Relaxed structures from a DFT study of B on Si's site next to B on Si's site in SiC (P63mc)

They can include metastable forms and reference structures, such as a clean host or a free molecule. Learned potentials proposed many of the starting structures, and made any amorphous part.

A periodic cell (B2C200Si198), relaxed in r2SCAN:
400
Lattice="15.3893 0 0 -7.6947 13.3275 0 0 0 20.1545" pbc="T T T"
Si 6.155 0.001 0
Si 9.231 0.002 0
Si 12.309 0 0
Si 4.612 2.672 0.001
Si 7.689 2.667 0
Si 10.77 2.666 0
Si 13.849 2.663 -0.001
Si -3.072 5.328 0.003
Si 0.018 5.322 0.008
Si 3.126 5.289 0.003
Si 6.136 5.316 0.045
Si 9.228 5.328 0.007
Si -1.524 7.989 0.012
Si 1.582 7.984 0.045
Si 4.581 7.984 0.04
Si 7.679 7.983 0.015
Si 10.772 7.991 0.006
Si -3.076 10.656 0.004
Si 0.006 10.656 0.003
Si 3.077 10.665 0.001
Si 6.148 10.651 0.003
Si 9.229 10.653 0.003
Si -4.618 13.322 0
C 3.076 -0.001 1.889
C 6.141 0.021 1.888
C 9.229 0.009 1.89
C 12.309 0.004 1.89
C 1.521 2.629 1.878
C 4.576 2.714 1.882
C 7.688 2.675 1.888
C 10.768 2.67 1.89
C 13.848 2.667 1.889
C 3.275 4.919 1.863
C -3.066 5.331 1.891
C 0.05 5.326 1.894
C 6.059 5.278 1.937
C 9.218 5.33 1.894
C 4.486 7.948 1.949
C -1.503 7.987 1.899
C 7.651 7.976 1.901
C 10.772 7.992 1.894
C 6.144 10.648 1.891
C -3.075 10.659 1.893
C 0.002 10.661 1.892
C 3.076 10.676 1.891
C 9.226 10.652 1.892
C 7.686 13.314 1.888
C 1.665 7.955 1.952
Si -0.018 1.763 2.521
Si 3.07 1.788 2.52
Si 6.145 1.824 2.526
Si 9.226 1.788 2.521
Si 12.307 1.783 2.521
Si -1.521 4.444 2.523
Si 1.572 4.399 2.537
Si 10.768 4.447 2.521
Si 7.655 4.452 2.525
Si -3.065 7.107 2.523
Si 0.061 7.104 2.541
Si 6.08 7.074 2.543
Si 9.216 7.104 2.523
Si -4.618 9.77 2.522
Si -1.534 9.769 2.524
Si 1.553 9.786 2.534
Si 4.599 9.776 2.532
Si 7.681 9.758 2.524
Si -6.161 12.434 2.522
Si -3.081 12.441 2.521
Si 6.145 12.432 2.523
Si -0.002 12.454 2.524
Si 3.074 12.451 2.522
B 4.661 4.544 2.574
B 3.081 7.517 2.662
C 4.628 4.462 4.287
C 3.077 7.171 4.267
C -0.001 1.78 4.414
C 3.074 1.783 4.409
C 6.153 1.791 4.41
C 9.231 1.784 4.415
C 12.31 1.782 4.416
C -1.534 4.446 4.416
C 1.542 4.447 4.41
C 7.697 4.447 4.417
C 10.774 4.447 4.416
C -3.076 7.111 4.417
C 0.002 7.109 4.425
C 6.153 7.113 4.425
C 9.232 7.111 4.417
C -4.617 9.776 4.417
C -1.539 9.777 4.418
C 1.535 9.792 4.42
C 4.617 9.79 4.419
C 7.692 9.776 4.418
C -6.157 12.442 4.415
C -3.08 12.444 4.414
C 3.075 12.448 4.417
C 6.154 12.444 4.416
C -0.004 12.45 4.416
Si 3.104 5.361 4.934
Si 0 0.004 5.039
Si 3.077 0.008 5.035
Si 6.15 0.014 5.034
Si 9.231 0.009 5.04
Si 12.31 0.006 5.04
Si -1.539 2.669 5.039
Si 1.542 2.67 5.036
Si 4.613 2.706 4.993
Si 7.693 2.675 5.038
Si 10.771 2.671 5.039
Si -3.076 5.334 5.038
Si 0.004 5.334 5.038
Si 6.142 5.326 5.009
Si 9.231 5.334 5.037
Si -4.618 7.998 5.038
Si -1.538 7.999 5.039
Si 1.543 8.003 5.018
Si 4.615 8.002 5.018
Si 7.691 7.997 5.038
Si -6.157 10.664 5.039
Si -3.079 10.666 5.038
Si -0.004 10.673 5.041
Si 3.077 10.673 5.045
Si 6.157 10.669 5.041
C 0 0.005 6.928
C 3.077 0.006 6.923
C 6.153 0.009 6.923
C 9.232 0.006 6.928
C 12.311 0.005 6.929
C -1.539 2.67 6.928
C 1.538 2.672 6.922
C 4.615 2.684 6.898
C 7.694 2.67 6.926
C 10.772 2.67 6.928
C -3.077 5.335 6.927
C 0.002 5.334 6.924
C 6.151 5.332 6.91
C 9.234 5.335 6.927
C 3.085 5.354 6.863
C -4.617 8 6.928
C -1.538 8 6.927
C 1.545 8.002 6.911
C 4.61 8.003 6.912
C 7.693 8 6.926
C -6.156 10.666 6.928
C -3.079 10.667 6.927
C -0.002 10.67 6.928
C 3.077 10.67 6.93
C 6.155 10.668 6.929
Si 4.614 0.904 7.543
Si 3.08 3.575 7.525
Si 6.152 3.562 7.546
Si 1.548 6.225 7.534
Si 4.615 6.225 7.536
Si 7.69 6.22 7.548
Si 1.54 0.895 7.555
Si 7.693 0.895 7.557
Si 10.771 0.894 7.559
Si 13.85 0.893 7.559
Si 0 3.559 7.555
Si 9.232 3.559 7.557
Si 12.311 3.558 7.558
Si -1.537 6.223 7.556
Si 10.772 6.223 7.558
Si -3.078 8.889 7.558
Si 0.002 8.889 7.551
Si 3.078 8.89 7.552
Si 6.153 8.888 7.55
Si 9.233 8.887 7.558
Si -4.617 11.556 7.556
Si -1.542 11.558 7.557
Si 1.537 11.557 7.559
Si 4.617 11.556 7.56
Si 7.695 11.554 7.559
C 4.615 0.896 9.443
C 3.078 3.565 9.432
C 6.155 3.558 9.445
C 1.542 6.222 9.438
C 4.615 6.223 9.439
C 7.693 6.221 9.448
C 0.002 8.887 9.449
C 3.078 8.889 9.449
C 6.154 8.887 9.449
C 1.539 0.893 9.45
C 7.694 0.892 9.452
C 10.772 0.892 9.455
C 13.85 0.891 9.454
C -0.001 3.557 9.45
C 9.233 3.557 9.453
C 12.311 3.557 9.454
C -1.538 6.222 9.452
C 10.773 6.222 9.454
C -3.078 8.888 9.454
C 9.233 8.887 9.454
C -4.617 11.554 9.453
C -1.54 11.555 9.453
C 1.538 11.554 9.455
C 4.617 11.554 9.455
C 7.695 11.553 9.454
Si 0 0.003 10.076
Si 3.078 0.005 10.072
Si 6.154 0.005 10.072
Si 9.232 0.003 10.077
Si 12.311 0.003 10.078
Si -1.539 2.669 10.076
Si 1.541 2.672 10.067
Si 4.615 2.673 10.065
Si 7.693 2.669 10.073
Si 10.772 2.669 10.077
Si -3.077 5.334 10.077
Si 0.003 5.335 10.07
Si 3.079 5.336 10.066
Si 6.153 5.334 10.069
Si 9.232 5.334 10.075
Si -4.617 7.999 10.078
Si -1.538 7.999 10.075
Si 1.54 7.998 10.07
Si 4.616 7.998 10.071
Si 7.693 7.997 10.073
Si -6.156 10.664 10.077
Si -3.078 10.665 10.076
Si 0 10.664 10.075
Si 3.077 10.664 10.076
Si 6.155 10.663 10.076
C 0 0 11.965
C 3.078 0.001 11.963
C 6.154 0.001 11.964
C 9.233 0.001 11.967
C 12.311 0.001 11.967
C -1.539 2.667 11.966
C 1.54 2.668 11.96
C 4.615 2.668 11.959
C 7.694 2.667 11.964
C 10.772 2.667 11.967
C -3.077 5.333 11.968
C 0.002 5.333 11.963
C 3.078 5.332 11.959
C 6.155 5.333 11.961
C 9.233 5.333 11.966
C -4.617 7.997 11.968
C -1.538 7.997 11.966
C 1.539 7.996 11.963
C 4.616 7.996 11.963
C 7.694 7.997 11.965
C -6.156 10.662 11.967
C -3.078 10.662 11.967
C 0 10.662 11.966
C 3.077 10.662 11.967
C 6.156 10.661 11.966
Si 0.001 1.778 12.592
Si 3.078 1.778 12.591
Si 6.155 1.778 12.592
Si 9.232 1.778 12.596
Si 12.311 1.778 12.597
Si -1.537 4.444 12.597
Si 1.54 4.444 12.592
Si 4.616 4.444 12.591
Si 7.694 4.444 12.595
Si 10.772 4.444 12.598
Si -3.077 7.109 12.599
Si 0.001 7.108 12.597
Si 3.078 7.108 12.594
Si 6.155 7.108 12.595
Si 9.233 7.109 12.599
Si -4.617 9.774 12.598
Si -1.539 9.773 12.598
Si 1.539 9.772 12.597
Si 4.616 9.773 12.596
Si 7.694 9.773 12.598
Si -6.155 12.439 12.595
Si -3.078 12.439 12.595
Si -0.001 12.439 12.596
Si 3.077 12.439 12.597
Si 6.155 12.438 12.597
C -0.001 1.774 14.489
C 3.078 1.775 14.488
C 6.156 1.775 14.489
C 9.233 1.776 14.493
C 12.311 1.776 14.493
C -1.536 4.443 14.495
C 1.54 4.441 14.491
C 4.617 4.441 14.489
C 7.694 4.442 14.492
C 10.773 4.443 14.495
C -3.076 7.108 14.497
C 0.001 7.106 14.495
C 3.078 7.106 14.492
C 6.155 7.106 14.493
C 9.233 7.108 14.497
C -4.617 9.772 14.495
C -1.538 9.771 14.496
C 1.539 9.769 14.496
C 4.616 9.771 14.494
C 7.694 9.77 14.496
C -6.156 12.436 14.492
C -3.078 12.437 14.492
C 0 12.436 14.494
C 3.077 12.437 14.493
C 6.155 12.435 14.494
Si 9.233 -0.001 15.116
Si -1.539 2.664 15.115
Si 1.538 2.662 15.109
Si 4.618 2.663 15.11
Si 7.694 2.665 15.115
Si 10.772 2.665 15.116
Si -3.076 5.331 15.119
Si 0.004 5.33 15.12
Si 3.079 5.329 15.114
Si 6.155 5.33 15.116
Si 9.232 5.331 15.12
Si -4.617 7.995 15.12
Si -1.536 7.995 15.122
Si 1.54 7.992 15.121
Si 4.617 7.994 15.118
Si 7.692 7.994 15.123
Si -3.078 10.66 15.118
Si 0 10.658 15.121
Si 3.078 10.66 15.117
Si 6.155 10.657 15.119
Si 9.233 10.659 15.118
Si -4.617 13.325 15.114
Si -1.539 13.325 15.115
Si 4.616 13.326 15.116
Si 7.694 13.324 15.114
C 1.535 2.657 16.997
C 4.619 2.66 16.999
C 7.693 2.664 17.005
C 10.772 2.664 17.006
C 13.85 2.663 17.005
C -3.075 5.33 17.01
C 0.008 5.329 17.015
C 3.082 5.325 17.006
C 6.154 5.328 17.006
C 9.231 5.33 17.011
C -4.616 7.994 17.011
C -1.533 7.993 17.015
C 1.544 7.987 17.015
C 4.614 7.991 17.008
C 7.69 7.991 17.017
C -3.077 10.657 17.009
C 0.002 10.654 17.013
C 3.077 10.659 17.008
C 6.153 10.654 17.012
C 9.232 10.656 17.009
C -4.617 13.322 17.005
C -1.539 13.323 17.006
C 1.538 13.325 17.006
C 4.616 13.325 17.006
C 7.692 13.321 17.004
Si 1.537 0.88 17.631
Si 4.616 0.885 17.635
Si 7.694 0.887 17.636
Si 10.772 0.887 17.636
Si 13.849 0.885 17.635
Si 0 3.549 17.634
Si 3.076 3.543 17.617
Si 6.154 3.553 17.637
Si 9.232 3.552 17.638
Si 12.311 3.552 17.636
Si -1.533 6.216 17.643
Si 4.62 6.216 17.641
Si 10.773 6.216 17.641
Si -3.075 8.88 17.643
Si 3.079 8.882 17.641
Si 9.23 8.879 17.643
Si -4.617 11.545 17.638
Si -1.538 11.546 17.639
Si 1.539 11.549 17.638
Si 4.616 11.548 17.638
Si 7.692 11.543 17.637
Si 1.552 6.211 17.653
Si 7.689 6.212 17.65
Si 0.01 8.876 17.652
Si 6.147 8.876 17.651
C 1.534 0.874 19.526
C 4.615 0.885 19.534
C 7.692 0.889 19.531
C 10.771 0.888 19.532
C 13.849 0.885 19.531
C 0.002 3.548 19.53
C 3.073 3.522 19.504
C 6.149 3.552 19.531
C 9.231 3.552 19.533
C 12.312 3.552 19.532
C -1.525 6.213 19.54
C 4.62 6.216 19.538
C 10.774 6.214 19.537
C -3.07 8.877 19.54
C 3.08 8.889 19.534
C 9.226 8.875 19.541
C -4.618 11.542 19.535
C -1.536 11.545 19.536
C 7.689 11.54 19.533
C 1.539 11.552 19.534
C 4.615 11.55 19.534
C 1.572 6.201 19.57
C 7.681 6.207 19.55
C 0.025 8.868 19.558
C 6.134 8.869 19.556
Si 1.533 2.649 20.144
Si 7.689 13.317 20.152

A periodic cell (B2C200Si198, charge -1, net moment 1 μB), relaxed in r2SCAN:
400
Lattice="15.3893 0 0 -7.6947 13.3275 0 0 0 20.1545" pbc="T T T"
Si 3.081 0.001 0.006
Si 6.154 0.001 0.006
Si 9.231 0.001 0.002
Si 12.311 0 0.002
Si -1.535 2.666 0.002
Si 1.544 2.662 0.003
Si 4.617 2.681 0.039
Si 7.688 2.667 0.004
Si 10.771 2.667 0.002
Si -3.074 5.33 0.003
Si 0.017 5.329 0.01
Si 3.112 5.313 0.04
Si 6.132 5.316 0.049
Si 9.224 5.329 0.008
Si -1.527 7.991 0.011
Si 1.576 7.982 0.045
Si 4.583 7.981 0.043
Si 7.678 7.984 0.015
Si 10.77 7.992 0.006
Si -3.076 10.658 0.005
Si 0.005 10.656 0.006
Si 3.077 10.663 0.004
Si 6.149 10.653 0.005
Si 9.231 10.656 0.005
Si 7.694 13.323 0.001
C 3.081 0.008 1.892
C 6.153 0.009 1.892
C 9.232 0.005 1.89
C 12.312 0.003 1.89
C -1.536 2.667 1.89
C 1.535 2.65 1.886
C 4.618 2.747 1.92
C 7.693 2.667 1.888
C 10.772 2.668 1.89
C 3.217 5.088 1.891
C -3.073 5.33 1.891
C 0.032 5.33 1.894
C 6.055 5.271 1.93
C 9.215 5.327 1.893
C -1.51 7.989 1.898
C 1.658 7.953 1.948
C 4.491 7.951 1.946
C 7.65 7.975 1.899
C 10.768 7.991 1.893
C 6.144 10.649 1.892
C -3.076 10.658 1.893
C 0.007 10.655 1.893
C 3.077 10.673 1.891
C 9.227 10.655 1.893
C 7.69 13.319 1.889
Si 0.001 1.774 2.519
Si 3.1 1.81 2.515
Si 6.137 1.812 2.517
Si 9.226 1.785 2.519
Si 12.312 1.782 2.519
Si -1.522 4.447 2.52
Si 1.585 4.436 2.525
B 4.627 4.447 2.518
Si 7.642 4.446 2.517
Si 10.764 4.446 2.519
Si -3.068 7.107 2.521
Si 0.058 7.103 2.533
Si 6.072 7.057 2.532
Si 9.211 7.101 2.519
Si -4.619 9.77 2.52
Si -1.533 9.769 2.522
Si 1.555 9.769 2.528
Si 4.598 9.762 2.527
Si 7.681 9.756 2.521
Si -6.154 12.44 2.519
Si -3.077 12.443 2.518
Si -0.001 12.445 2.521
Si 3.076 12.446 2.52
Si 6.15 12.433 2.521
B 3.081 7.431 2.634
C 4.621 4.447 4.289
C 3.076 7.157 4.274
C 0.001 1.78 4.414
C 3.076 1.781 4.411
C 6.156 1.783 4.412
C 9.233 1.781 4.415
C 12.312 1.781 4.416
C -1.536 4.446 4.415
C 1.538 4.447 4.409
C 7.693 4.443 4.414
C 10.772 4.446 4.415
C -3.077 7.11 4.416
C 0.002 7.109 4.422
C 6.149 7.107 4.42
C 9.229 7.109 4.415
C -4.618 9.774 4.416
C -1.538 9.776 4.417
C 1.536 9.787 4.418
C 4.617 9.786 4.418
C 7.691 9.773 4.416
C -6.156 12.44 4.415
C -3.078 12.442 4.415
C -0.002 12.445 4.416
C 3.077 12.445 4.416
C 6.156 12.443 4.416
Si 3.108 5.353 4.926
Si 0.001 0.004 5.036
Si 3.078 0.01 5.031
Si 6.153 0.012 5.032
Si 9.232 0.006 5.037
Si 12.311 0.004 5.037
Si -1.537 2.669 5.036
Si 1.545 2.674 5.029
Si 4.614 2.705 4.99
Si 7.689 2.671 5.032
Si 10.771 2.669 5.036
Si -3.077 5.332 5.035
Si 0.008 5.332 5.034
Si 6.127 5.317 4.996
Si 9.225 5.33 5.032
Si -1.536 7.997 5.036
Si 1.55 7.997 5.01
Si 4.608 7.995 5.008
Si 7.684 7.992 5.031
Si 10.769 7.996 5.035
Si -3.079 10.666 5.036
Si -0.001 10.669 5.037
Si 3.077 10.668 5.04
Si 6.155 10.665 5.037
Si 9.231 10.663 5.035
C 0 0.003 6.927
C 3.077 0.004 6.923
C 6.154 0.005 6.925
C 9.233 0.004 6.928
C 12.311 0.004 6.928
C -1.539 2.668 6.927
C 1.539 2.671 6.921
C 4.616 2.678 6.902
C 7.694 2.668 6.926
C 10.772 2.668 6.927
C -3.078 5.333 6.927
C 0.001 5.333 6.924
C 3.084 5.35 6.866
C 6.149 5.33 6.907
C 9.232 5.333 6.925
C -4.618 7.998 6.926
C -1.539 7.999 6.926
C 1.545 8 6.91
C 4.61 8 6.91
C 7.692 7.998 6.924
C -6.157 10.664 6.927
C -3.079 10.665 6.927
C -0.001 10.667 6.927
C 3.077 10.668 6.929
C 6.155 10.666 6.927
Si 4.615 0.903 7.542
Si 3.082 3.573 7.524
Si 6.151 3.56 7.543
Si 1.55 6.221 7.531
Si 4.614 6.221 7.532
Si 7.686 6.217 7.544
Si 0.004 8.886 7.547
Si 3.078 8.886 7.548
Si 6.151 8.884 7.546
Si 1.541 0.895 7.552
Si 7.692 0.893 7.554
Si 10.772 0.892 7.557
Si 13.851 0.892 7.556
Si 0.002 3.558 7.552
Si 9.231 3.556 7.554
Si 12.311 3.557 7.556
Si -1.537 6.221 7.554
Si 10.77 6.221 7.555
Si -3.078 8.887 7.555
Si 9.23 8.885 7.554
Si -4.617 11.555 7.554
Si -1.541 11.556 7.555
Si 1.538 11.554 7.557
Si 4.617 11.553 7.557
Si 7.695 11.553 7.556
C 4.616 0.894 9.445
C 3.078 3.563 9.434
C 6.155 3.556 9.446
C 1.542 6.221 9.439
C 4.615 6.222 9.439
C 7.692 6.22 9.446
C 0.002 8.886 9.448
C 3.078 8.887 9.448
C 6.153 8.886 9.447
C 1.539 0.892 9.45
C 7.694 0.89 9.452
C 10.772 0.89 9.454
C 13.85 0.891 9.454
C 0 3.556 9.45
C 9.233 3.556 9.453
C 12.311 3.556 9.454
C -1.539 6.221 9.452
C 10.772 6.221 9.453
C -3.078 8.886 9.453
C 9.233 8.886 9.452
C -4.617 11.553 9.452
C -1.54 11.553 9.453
C 1.538 11.553 9.454
C 4.617 11.553 9.454
C 7.695 11.552 9.453
Si 0.001 0.002 10.075
Si 3.079 0.004 10.072
Si 6.154 0.004 10.072
Si 9.232 0.002 10.076
Si 12.311 0.002 10.076
Si -1.538 2.668 10.075
Si 1.542 2.671 10.067
Si 4.615 2.672 10.065
Si 7.692 2.668 10.072
Si 10.772 2.668 10.076
Si -3.078 5.333 10.076
Si 0.003 5.334 10.069
Si 3.079 5.335 10.065
Si 6.153 5.333 10.067
Si 9.231 5.333 10.073
Si -4.618 7.998 10.076
Si -1.538 7.998 10.074
Si 1.54 7.996 10.069
Si 4.615 7.996 10.069
Si 7.692 7.996 10.071
Si -6.156 10.663 10.075
Si -3.078 10.664 10.075
Si 0 10.663 10.074
Si 3.077 10.663 10.074
Si 6.155 10.662 10.074
C 0 0 11.966
C 3.078 0.001 11.964
C 6.155 0.001 11.964
C 9.233 0.001 11.967
C 12.312 0.001 11.967
C -1.538 2.667 11.966
C 1.541 2.667 11.961
C 4.615 2.667 11.96
C 7.694 2.667 11.964
C 10.772 2.667 11.967
C -3.078 5.332 11.967
C 0.002 5.333 11.963
C 3.078 5.332 11.96
C 6.154 5.332 11.961
C 9.233 5.332 11.965
C -4.617 7.997 11.967
C -1.538 7.997 11.966
C 1.539 7.996 11.963
C 4.616 7.996 11.962
C 7.694 7.997 11.964
C -6.156 10.662 11.967
C -3.078 10.662 11.967
C 0 10.662 11.966
C 3.077 10.662 11.966
C 6.156 10.661 11.965
Si 0.002 1.778 12.595
Si 3.078 1.778 12.594
Si 6.154 1.778 12.594
Si 9.232 1.778 12.597
Si 12.312 1.778 12.597
Si -1.537 4.444 12.597
Si 1.54 4.444 12.594
Si 4.616 4.443 12.593
Si 7.693 4.444 12.596
Si 10.772 4.444 12.598
Si -3.077 7.109 12.599
Si 0.001 7.108 12.597
Si 3.078 7.107 12.595
Si 6.155 7.108 12.596
Si 9.232 7.109 12.598
Si -4.617 9.774 12.598
Si -1.539 9.773 12.598
Si 1.539 9.772 12.597
Si 4.616 9.772 12.596
Si 7.694 9.772 12.598
Si -6.155 12.439 12.597
Si -3.078 12.44 12.597
Si -0.001 12.439 12.597
Si 3.077 12.439 12.597
Si 6.156 12.438 12.597
C 0 1.776 14.491
C 3.078 1.776 14.49
C 6.156 1.776 14.491
C 9.233 1.777 14.493
C 12.312 1.777 14.493
C -1.537 4.443 14.494
C 1.54 4.442 14.492
C 4.617 4.441 14.491
C 7.694 4.442 14.492
C 10.772 4.443 14.495
C -3.077 7.109 14.496
C 0.001 7.107 14.494
C 3.078 7.106 14.492
C 6.155 7.107 14.493
C 9.232 7.108 14.496
C -4.617 9.773 14.495
C -1.539 9.772 14.495
C 1.539 9.771 14.495
C 4.616 9.771 14.493
C 7.694 9.771 14.495
C -6.155 12.438 14.494
C -3.078 12.438 14.493
C -0.001 12.437 14.495
C 3.078 12.438 14.493
C 6.156 12.436 14.494
Si 3.079 -0.001 15.119
Si 6.155 -0.001 15.119
Si 9.233 -0.001 15.118
Si 12.311 -0.001 15.117
Si -1.538 2.665 15.117
Si 1.54 2.664 15.116
Si 4.617 2.664 15.117
Si 7.693 2.665 15.118
Si 10.772 2.665 15.118
Si -3.077 5.331 15.12
Si 0.004 5.331 15.122
Si 3.079 5.33 15.12
Si 6.154 5.33 15.12
Si 9.231 5.331 15.121
Si -4.617 7.996 15.121
Si -1.537 7.996 15.123
Si 1.54 7.993 15.122
Si 4.616 7.994 15.12
Si 7.692 7.994 15.124
Si -3.078 10.661 15.12
Si 0.001 10.659 15.122
Si 3.078 10.66 15.119
Si 6.155 10.658 15.121
Si 9.233 10.66 15.12
Si -7.694 13.326 15.117
C 9.233 -0.001 17.006
C -1.538 2.664 17.006
C 1.539 2.662 17.003
C 4.618 2.663 17.003
C 7.693 2.664 17.006
C 10.773 2.665 17.006
C -3.076 5.33 17.008
C 0.006 5.331 17.013
C 3.081 5.327 17.008
C 6.153 5.328 17.007
C 9.231 5.33 17.01
C -4.617 7.995 17.01
C -1.534 7.995 17.014
C 1.543 7.99 17.012
C 4.614 7.993 17.008
C 7.689 7.993 17.015
C -3.077 10.659 17.009
C 0.002 10.656 17.012
C 3.078 10.66 17.007
C 6.154 10.656 17.011
C 9.233 10.658 17.009
C -4.615 13.325 17.008
C -1.54 13.325 17.008
C 4.617 13.326 17.006
C 7.694 13.324 17.006
Si 1.539 0.886 17.638
Si 4.617 0.891 17.646
Si 7.694 0.888 17.639
Si 10.772 0.888 17.638
Si 13.851 0.887 17.637
Si 3.081 3.549 17.639
Si 0.003 3.552 17.64
Si 6.153 3.553 17.645
Si 9.232 3.553 17.64
Si 12.312 3.553 17.638
Si -1.534 6.217 17.644
Si 4.617 6.217 17.649
Si 10.771 6.217 17.642
Si -3.076 8.881 17.644
Si 3.079 8.882 17.644
Si 9.229 8.88 17.645
Si -4.617 11.548 17.641
Si -1.538 11.548 17.642
Si 1.539 11.549 17.64
Si 4.616 11.549 17.639
Si 7.693 11.546 17.64
Si 1.55 6.214 17.656
Si 7.687 6.213 17.652
Si 0.01 8.877 17.653
Si 6.147 8.877 17.653
C 1.538 0.882 19.531
C 4.617 0.893 19.542
C 7.694 0.888 19.532
C 10.772 0.888 19.532
C 13.851 0.887 19.532
C 3.08 3.541 19.524
C 0.004 3.552 19.533
C 6.153 3.552 19.533
C 9.232 3.552 19.532
C 12.313 3.552 19.532
C -1.53 6.215 19.538
C 4.617 6.219 19.537
C 7.681 6.209 19.548
C 10.771 6.215 19.536
C -3.073 8.879 19.539
C 3.078 8.889 19.534
C 9.225 8.877 19.54
C -4.618 11.546 19.536
C -1.536 11.546 19.536
C 7.69 11.544 19.534
C 1.539 11.551 19.534
C 4.616 11.551 19.533
C 1.562 6.21 19.558
C 0.02 8.872 19.555
C 6.136 8.872 19.554
